Relaxed structures from a DFT study of the reaction GeH3* → GeH2* + H* (decomposition of an adsorbed fragment; the group's H moves to a surface Si atom that is three or more bonds from its site, and its Ge atom bonds to a surface Si atom that is bonded to its site) at the two atoms of one dimer (Si-GeH3 and Si-H) on otherwise clean Si(001)-2×1, strained by −1.5% in its plane

They can include metastable forms and reference structures, such as a clean host or a free molecule. Learned potentials proposed many of the starting structures, and made any amorphous part.

A slab (GeH36Si112), relaxed in r2SCAN+rVV10 with the first 64 atoms held:
149
Lattice="15.1441 0 0 0 15.1441 0 0 0 25" pbc="T T F"
H 1.893 0.771 6
H 5.679 0.771 6
H 9.465 0.771 6
H 13.251 0.771 6
H 1.893 3.015 6
H 5.679 3.015 6
H 9.465 3.015 6
H 13.251 3.015 6
H 1.893 4.557 6
H 5.679 4.557 6
H 9.465 4.557 6
H 13.251 4.557 6
H 1.893 6.801 6
H 5.679 6.801 6
H 9.465 6.801 6
H 13.251 6.801 6
H 1.893 8.343 6
H 5.679 8.343 6
H 9.465 8.343 6
H 13.251 8.343 6
H 1.893 10.587 6
H 5.679 10.587 6
H 9.465 10.587 6
H 13.251 10.587 6
H 1.893 12.129 6
H 5.679 12.129 6
H 9.465 12.129 6
H 13.251 12.129 6
H 1.893 14.373 6
H 5.679 14.373 6
H 9.465 14.373 6
H 13.251 14.373 6
Si 1.893 1.893 6.98
Si 5.679 1.893 6.98
Si 9.465 1.893 6.98
Si 13.251 1.893 6.98
Si 1.893 5.679 6.98
Si 5.679 5.679 6.98
Si 9.465 5.679 6.98
Si 13.251 5.679 6.98
Si 1.893 9.465 6.98
Si 5.679 9.465 6.98
Si 9.465 9.465 6.98
Si 13.251 9.465 6.98
Si 1.893 13.251 6.98
Si 5.679 13.251 6.98
Si 9.465 13.251 6.98
Si 13.251 13.251 6.98
Si 0 1.893 8.354
Si 3.786 1.893 8.354
Si 7.572 1.893 8.354
Si 11.358 1.893 8.354
Si 0 5.679 8.354
Si 3.786 5.679 8.354
Si 7.572 5.679 8.354
Si 11.358 5.679 8.354
Si 0 9.465 8.354
Si 3.786 9.465 8.354
Si 7.572 9.465 8.354
Si 11.358 9.465 8.354
Si 0 13.251 8.354
Si 3.786 13.251 8.354
Si 7.572 13.251 8.354
Si 11.358 13.251 8.354
Si 3.834 3.789 9.724
Si 7.535 3.788 9.728
Si 15.107 3.788 9.726
Si 3.807 7.566 9.718
Si 7.524 7.568 9.72
Si 11.41 7.559 9.701
Si 15.099 7.57 9.717
Si 3.836 11.363 9.707
Si 7.56 11.367 9.724
Si 11.436 11.372 9.711
Si 15.133 11.359 9.723
Si 3.818 15.142 9.736
Si 15.08 15.142 9.723
Si 7.534 -0.001 9.75
Si 11.372 3.788 9.754
Si 11.351 15.137 9.75
Si 1.868 0 10.996
Si 1.903 3.787 10.999
Si 9.481 7.525 10.955
Si 1.876 7.572 11.003
Si 1.924 11.356 11.002
Si 9.516 11.404 10.981
Si 9.43 3.807 11.062
Si 9.434 15.127 11.096
Si 5.687 3.799 11.193
Si 13.255 3.797 11.194
Si 5.654 7.554 11.172
Si 13.249 7.566 11.174
Si 5.686 11.368 11.154
Si 13.289 11.356 11.185
Si 5.672 15.14 11.218
Si 13.22 15.138 11.191
Si 9.578 9.458 12.175
Si 1.879 1.892 12.341
Si 1.883 5.678 12.347
Si 1.89 13.252 12.341
Si 9.433 1.9 12.418
Si 9.42 5.712 12.403
Si 1.92 9.465 12.351
Si 5.665 9.468 12.531
Si 9.43 13.221 12.466
Si 5.647 1.911 12.616
Si 13.261 1.896 12.598
Si 5.68 5.687 12.628
Si 13.236 5.691 12.615
Si 13.287 9.457 12.584
Si 5.662 13.224 12.623
Si 13.269 13.24 12.614
Si 7.76 9.464 13.548
Si 11.271 9.472 13.782
Si 0.092 1.782 13.888
Si 3.664 2.016 13.89
Si 7.594 1.999 13.947
Si 11.283 1.979 13.868
Si 3.681 5.563 13.881
Si 11.232 5.696 13.876
Si 0.085 5.8 13.888
Si 0.115 9.351 13.88
Si 3.725 9.577 13.89
Si 3.675 13.133 13.889
Si 11.315 13.143 13.945
Si 0.106 13.363 13.892
Si 7.641 5.729 13.956
Si 7.598 13.089 13.979
Si 2.793 0.001 14.627
Si 0.974 3.794 14.626
Si 2.814 7.576 14.622
Si 0.997 11.354 14.627
Si 8.29 15.13 14.836
Si 10.566 15.133 14.788
Si 10.616 3.825 15.143
Si 10.639 7.626 15.064
Si 8.244 7.758 15.063
Si 8.29 11.119 15.109
Si 8.203 3.85 15.241
Si 10.689 11.256 15.156
Si 0.58 0.002 15.388
Si 3.188 3.794 15.392
Si 0.599 7.577 15.383
Si 3.211 11.353 15.388
H 11.201 7.675 16.446
H 11.234 3.821 16.501
Ge 7.464 9.427 16.684
H 5.927 9.452 16.661
H 7.928 9.411 18.147

A slab (GeH36Si112), relaxed in r2SCAN+rVV10 with the first 64 atoms held:
149
Lattice="15.1441 0 0 0 15.1441 0 0 0 25" pbc="T T F"
H 1.893 0.771 6
H 5.679 0.771 6
H 9.465 0.771 6
H 13.251 0.771 6
H 1.893 3.015 6
H 5.679 3.015 6
H 9.465 3.015 6
H 13.251 3.015 6
H 1.893 4.557 6
H 5.679 4.557 6
H 9.465 4.557 6
H 13.251 4.557 6
H 1.893 6.801 6
H 5.679 6.801 6
H 9.465 6.801 6
H 13.251 6.801 6
H 1.893 8.343 6
H 5.679 8.343 6
H 9.465 8.343 6
H 13.251 8.343 6
H 1.893 10.587 6
H 5.679 10.587 6
H 9.465 10.587 6
H 13.251 10.587 6
H 1.893 12.129 6
H 5.679 12.129 6
H 9.465 12.129 6
H 13.251 12.129 6
H 1.893 14.373 6
H 5.679 14.373 6
H 9.465 14.373 6
H 13.251 14.373 6
Si 1.893 1.893 6.98
Si 5.679 1.893 6.98
Si 9.465 1.893 6.98
Si 13.251 1.893 6.98
Si 1.893 5.679 6.98
Si 5.679 5.679 6.98
Si 9.465 5.679 6.98
Si 13.251 5.679 6.98
Si 1.893 9.465 6.98
Si 5.679 9.465 6.98
Si 9.465 9.465 6.98
Si 13.251 9.465 6.98
Si 1.893 13.251 6.98
Si 5.679 13.251 6.98
Si 9.465 13.251 6.98
Si 13.251 13.251 6.98
Si 0 1.893 8.354
Si 3.786 1.893 8.354
Si 7.572 1.893 8.354
Si 11.358 1.893 8.354
Si 0 5.679 8.354
Si 3.786 5.679 8.354
Si 7.572 5.679 8.354
Si 11.358 5.679 8.354
Si 0 9.465 8.354
Si 3.786 9.465 8.354
Si 7.572 9.465 8.354
Si 11.358 9.465 8.354
Si 0 13.251 8.354
Si 3.786 13.251 8.354
Si 7.572 13.251 8.354
Si 11.358 13.251 8.354
Si 15.08 -0.001 9.724
Si 3.837 3.789 9.725
Si 7.541 3.789 9.727
Si 11.379 3.793 9.748
Si 15.107 3.787 9.729
Si 3.807 7.566 9.717
Si 7.527 7.567 9.722
Si 11.405 7.558 9.705
Si 15.1 7.571 9.716
Si 3.838 11.364 9.71
Si 7.555 11.362 9.718
Si 11.431 11.371 9.711
Si 15.129 11.36 9.725
Si 3.816 15.141 9.736
Si 7.534 15.141 9.749
Si 11.352 15.138 9.749
Si 1.867 0.001 10.999
Si 1.905 3.786 10.999
Si 9.478 7.526 10.971
Si 1.877 7.573 11.002
Si 1.922 11.359 11.002
Si 9.504 11.401 10.972
Si 9.444 3.807 11.052
Si 9.436 15.123 11.093
Si 5.694 3.794 11.193
Si 13.253 3.792 11.2
Si 5.654 7.555 11.17
Si 13.249 7.566 11.171
Si 5.689 11.374 11.16
Si 13.281 11.364 11.187
Si 5.669 15.136 11.215
Si 13.222 15.142 11.191
Si 9.58 9.463 12.185
Si 1.882 1.893 12.345
Si 1.882 5.678 12.344
Si 1.922 9.466 12.348
Si 1.887 13.253 12.346
Si 9.443 1.911 12.389
Si 9.421 5.705 12.412
Si 9.426 13.202 12.444
Si 5.664 9.468 12.531
Si 5.657 1.903 12.612
Si 13.248 1.891 12.61
Si 5.672 5.686 12.625
Si 13.242 5.693 12.612
Si 13.297 9.459 12.578
Si 5.674 13.229 12.634
Si 13.253 13.249 12.618
Si 7.757 9.464 13.554
Si 11.288 9.455 13.784
Si 0.089 1.78 13.889
Si 7.634 1.922 13.896
Si 11.254 1.926 13.875
Si 3.673 2.012 13.889
Si 3.677 5.563 13.882
Si 11.24 5.702 13.877
Si 0.088 5.8 13.889
Si 0.12 9.353 13.879
Si 3.724 9.579 13.89
Si 3.679 13.136 13.889
Si 11.27 13.213 13.911
Si 0.096 13.366 13.893
Si 7.626 5.758 13.966
Si 7.624 13.144 13.987
Si 2.794 0.001 14.63
Si 0.974 3.79 14.626
Si 2.813 7.578 14.622
Si 0.995 11.36 14.626
Si 10.586 0.002 14.987
Si 8.273 15.129 15.024
Si 8.268 3.819 15.099
Si 10.662 3.812 15.128
Si 10.646 7.623 15.076
Si 8.252 7.77 15.079
Si 8.252 11.14 15.101
Si 10.638 11.285 15.051
Si 0.58 0.003 15.389
Si 3.188 3.791 15.389
Si 0.598 7.579 15.384
Si 3.21 11.356 15.387
H 11.223 3.814 16.509
H 11.21 7.672 16.456
Ge 7.466 9.443 16.691
H 5.929 9.453 16.677
H 7.941 9.434 18.15

A slab (GeH36Si112), relaxed in r2SCAN+rVV10 with the first 64 atoms held:
149
Lattice="15.1441 0 0 0 15.1441 0 0 0 25" pbc="T T F"
H 1.893 0.771 6
H 5.679 0.771 6
H 9.465 0.771 6
H 13.251 0.771 6
H 1.893 3.015 6
H 5.679 3.015 6
H 9.465 3.015 6
H 13.251 3.015 6
H 1.893 4.557 6
H 5.679 4.557 6
H 9.465 4.557 6
H 13.251 4.557 6
H 1.893 6.801 6
H 5.679 6.801 6
H 9.465 6.801 6
H 13.251 6.801 6
H 1.893 8.343 6
H 5.679 8.343 6
H 9.465 8.343 6
H 13.251 8.343 6
H 1.893 10.587 6
H 5.679 10.587 6
H 9.465 10.587 6
H 13.251 10.587 6
H 1.893 12.129 6
H 5.679 12.129 6
H 9.465 12.129 6
H 13.251 12.129 6
H 1.893 14.373 6
H 5.679 14.373 6
H 9.465 14.373 6
H 13.251 14.373 6
Si 1.893 1.893 6.98
Si 5.679 1.893 6.98
Si 9.465 1.893 6.98
Si 13.251 1.893 6.98
Si 1.893 5.679 6.98
Si 5.679 5.679 6.98
Si 9.465 5.679 6.98
Si 13.251 5.679 6.98
Si 1.893 9.465 6.98
Si 5.679 9.465 6.98
Si 9.465 9.465 6.98
Si 13.251 9.465 6.98
Si 1.893 13.251 6.98
Si 5.679 13.251 6.98
Si 9.465 13.251 6.98
Si 13.251 13.251 6.98
Si 0 1.893 8.354
Si 3.786 1.893 8.354
Si 7.572 1.893 8.354
Si 11.358 1.893 8.354
Si 0 5.679 8.354
Si 3.786 5.679 8.354
Si 7.572 5.679 8.354
Si 11.358 5.679 8.354
Si 0 9.465 8.354
Si 3.786 9.465 8.354
Si 7.572 9.465 8.354
Si 11.358 9.465 8.354
Si 0 13.251 8.354
Si 3.786 13.251 8.354
Si 7.572 13.251 8.354
Si 11.358 13.251 8.354
Si 3.816 0.005 9.733
Si 11.35 0.005 9.748
Si 15.084 0.005 9.72
Si 3.846 3.778 9.715
Si 7.563 3.779 9.728
Si 11.435 3.772 9.716
Si 15.13 3.785 9.73
Si 3.806 7.577 9.714
Si 7.526 7.581 9.725
Si 11.406 7.588 9.707
Si 15.1 7.571 9.716
Si 11.382 11.35 9.741
Si 3.838 11.356 9.725
Si 7.533 11.356 9.724
Si 15.113 11.358 9.723
Si 7.525 15.142 9.746
Si 1.868 0.006 10.997
Si 9.515 3.73 10.987
Si 1.927 3.787 11.004
Si 1.877 7.566 11.001
Si 9.482 7.592 10.978
Si 9.443 11.326 11.038
Si 1.905 11.36 10.999
Si 9.432 0.025 11.088
Si 5.662 0.021 11.215
Si 13.223 0.031 11.18
Si 5.696 3.761 11.172
Si 13.284 3.787 11.197
Si 5.649 7.58 11.168
Si 13.249 7.558 11.172
Si 5.691 11.358 11.2
Si 13.256 11.355 11.185
Si 9.596 5.667 12.207
Si 1.887 1.893 12.35
Si 1.878 9.464 12.337
Si 1.884 13.255 12.339
Si 1.92 5.678 12.356
Si 9.381 9.438 12.407
Si 9.388 13.215 12.38
Si 9.413 1.923 12.472
Si 5.673 5.671 12.535
Si 13.231 1.905 12.634
Si 13.265 5.683 12.608
Si 5.653 9.452 12.614
Si 13.27 9.451 12.583
Si 5.657 13.259 12.61
Si 13.288 13.271 12.567
Si 5.702 1.912 12.662
Si 7.765 5.659 13.557
Si 11.261 5.607 13.838
Si 11.275 9.386 13.844
Si 11.31 13.333 13.845
Si 0.089 1.785 13.891
Si 3.686 2.01 13.891
Si 3.73 5.563 13.894
Si 0.11 5.789 13.879
Si 0.094 9.338 13.891
Si 3.665 9.578 13.877
Si 3.671 13.145 13.884
Si 7.619 13.34 13.913
Si 0.098 13.375 13.89
Si 7.648 1.94 14.04
Si 11.263 2.077 13.959
Si 7.593 9.367 13.969
Si 2.789 0.009 14.632
Si 0.993 3.787 14.63
Si 2.81 7.56 14.624
Si 0.969 11.356 14.619
Si 10.456 11.376 14.649
Si 10.281 0.11 14.661
Si 8.328 3.983 15.09
Si 8.225 7.359 15.092
Si 10.618 7.492 15.075
Si 8.118 11.369 15.091
Si 0.573 0.008 15.394
Si 8.079 0.013 15.372
Si 3.209 3.788 15.389
Si 10.739 3.888 15.363
Si 0.594 7.559 15.389
Si 3.182 11.359 15.377
H 11.194 7.53 16.45
H 5.902 5.668 16.611
H 7.848 11.382 16.556
Ge 7.44 5.643 16.671
H 7.863 5.706 18.146

A slab (GeH36Si112), relaxed in r2SCAN+rVV10 with the first 64 atoms held:
149
Lattice="15.1441 0 0 0 15.1441 0 0 0 25" pbc="T T F"
H 1.893 0.771 6
H 5.679 0.771 6
H 9.465 0.771 6
H 13.251 0.771 6
H 1.893 3.015 6
H 5.679 3.015 6
H 9.465 3.015 6
H 13.251 3.015 6
H 1.893 4.557 6
H 5.679 4.557 6
H 9.465 4.557 6
H 13.251 4.557 6
H 1.893 6.801 6
H 5.679 6.801 6
H 9.465 6.801 6
H 13.251 6.801 6
H 1.893 8.343 6
H 5.679 8.343 6
H 9.465 8.343 6
H 13.251 8.343 6
H 1.893 10.587 6
H 5.679 10.587 6
H 9.465 10.587 6
H 13.251 10.587 6
H 1.893 12.129 6
H 5.679 12.129 6
H 9.465 12.129 6
H 13.251 12.129 6
H 1.893 14.373 6
H 5.679 14.373 6
H 9.465 14.373 6
H 13.251 14.373 6
Si 1.893 1.893 6.98
Si 5.679 1.893 6.98
Si 9.465 1.893 6.98
Si 13.251 1.893 6.98
Si 1.893 5.679 6.98
Si 5.679 5.679 6.98
Si 9.465 5.679 6.98
Si 13.251 5.679 6.98
Si 1.893 9.465 6.98
Si 5.679 9.465 6.98
Si 9.465 9.465 6.98
Si 13.251 9.465 6.98
Si 1.893 13.251 6.98
Si 5.679 13.251 6.98
Si 9.465 13.251 6.98
Si 13.251 13.251 6.98
Si 0 1.893 8.354
Si 3.786 1.893 8.354
Si 7.572 1.893 8.354
Si 11.358 1.893 8.354
Si 0 5.679 8.354
Si 3.786 5.679 8.354
Si 7.572 5.679 8.354
Si 11.358 5.679 8.354
Si 0 9.465 8.354
Si 3.786 9.465 8.354
Si 7.572 9.465 8.354
Si 11.358 9.465 8.354
Si 0 13.251 8.354
Si 3.786 13.251 8.354
Si 7.572 13.251 8.354
Si 11.358 13.251 8.354
Si 7.517 -0.001 9.745
Si 3.839 3.787 9.724
Si 7.539 3.789 9.723
Si 11.391 3.792 9.74
Si 15.112 3.787 9.723
Si 3.8 7.568 9.713
Si 7.525 7.567 9.721
Si 11.407 7.555 9.708
Si 15.094 7.572 9.719
Si 3.848 11.365 9.715
Si 7.566 11.366 9.727
Si 11.442 11.372 9.713
Si 15.134 11.359 9.728
Si 3.807 15.138 9.732
Si 15.076 15.139 9.722
Si 11.342 -0.001 9.757
Si 1.906 3.785 10.996
Si 9.452 3.823 11.033
Si 1.874 7.577 11.003
Si 9.476 7.558 10.969
Si 1.93 11.358 11.003
Si 9.522 11.416 10.98
Si 1.861 15.138 10.998
Si 9.409 15.125 11.095
Si 5.697 3.784 11.193
Si 13.263 3.789 11.194
Si 5.648 7.571 11.161
Si 13.246 7.578 11.182
Si 5.7 11.378 11.172
Si 13.29 11.354 11.195
Si 5.654 15.113 11.211
Si 13.217 15.118 11.19
Si 9.607 9.48 12.201
Si 1.883 1.891 12.337
Si 1.883 5.678 12.338
Si 9.443 1.943 12.388
Si 9.445 5.712 12.395
Si 1.923 9.466 12.355
Si 1.889 13.25 12.351
Si 5.68 9.47 12.541
Si 9.427 13.224 12.467
Si 5.642 1.88 12.598
Si 13.276 1.876 12.584
Si 5.649 5.692 12.596
Si 13.258 5.689 12.604
Si 13.265 9.461 12.608
Si 13.233 13.235 12.631
Si 5.703 13.225 12.662
Si 7.779 9.48 13.555
Si 11.263 9.542 13.842
Si 7.594 1.74 13.918
Si 0.098 1.771 13.89
Si 11.294 1.879 13.853
Si 3.666 1.998 13.885
Si 3.672 5.565 13.878
Si 11.261 5.705 13.872
Si 0.097 5.798 13.89
Si 7.598 5.816 13.927
Si 0.112 9.351 13.878
Si 3.733 9.581 13.894
Si 3.688 13.129 13.893
Si 0.09 13.353 13.89
Si 11.275 13.049 13.965
Si 7.66 13.169 14.027
Si 0.981 3.785 14.621
Si 2.815 7.584 14.623
Si 0.995 11.352 14.631
Si 10.371 15.044 14.649
Si 2.789 15.13 14.631
Si 8.344 3.763 14.69
Si 10.693 3.775 15.082
Si 10.674 7.636 15.066
Si 8.281 7.787 15.091
Si 8.366 11.141 15.095
Si 8.154 15.085 15.347
Si 3.197 3.784 15.383
Si 0.6 7.58 15.384
Si 10.78 11.247 15.408
Si 3.211 11.353 15.392
Si 0.574 15.134 15.389
H 11.053 3.782 16.527
H 11.221 7.642 16.454
H 5.915 9.45 16.585
Ge 7.451 9.483 16.67
H 7.853 9.409 18.15
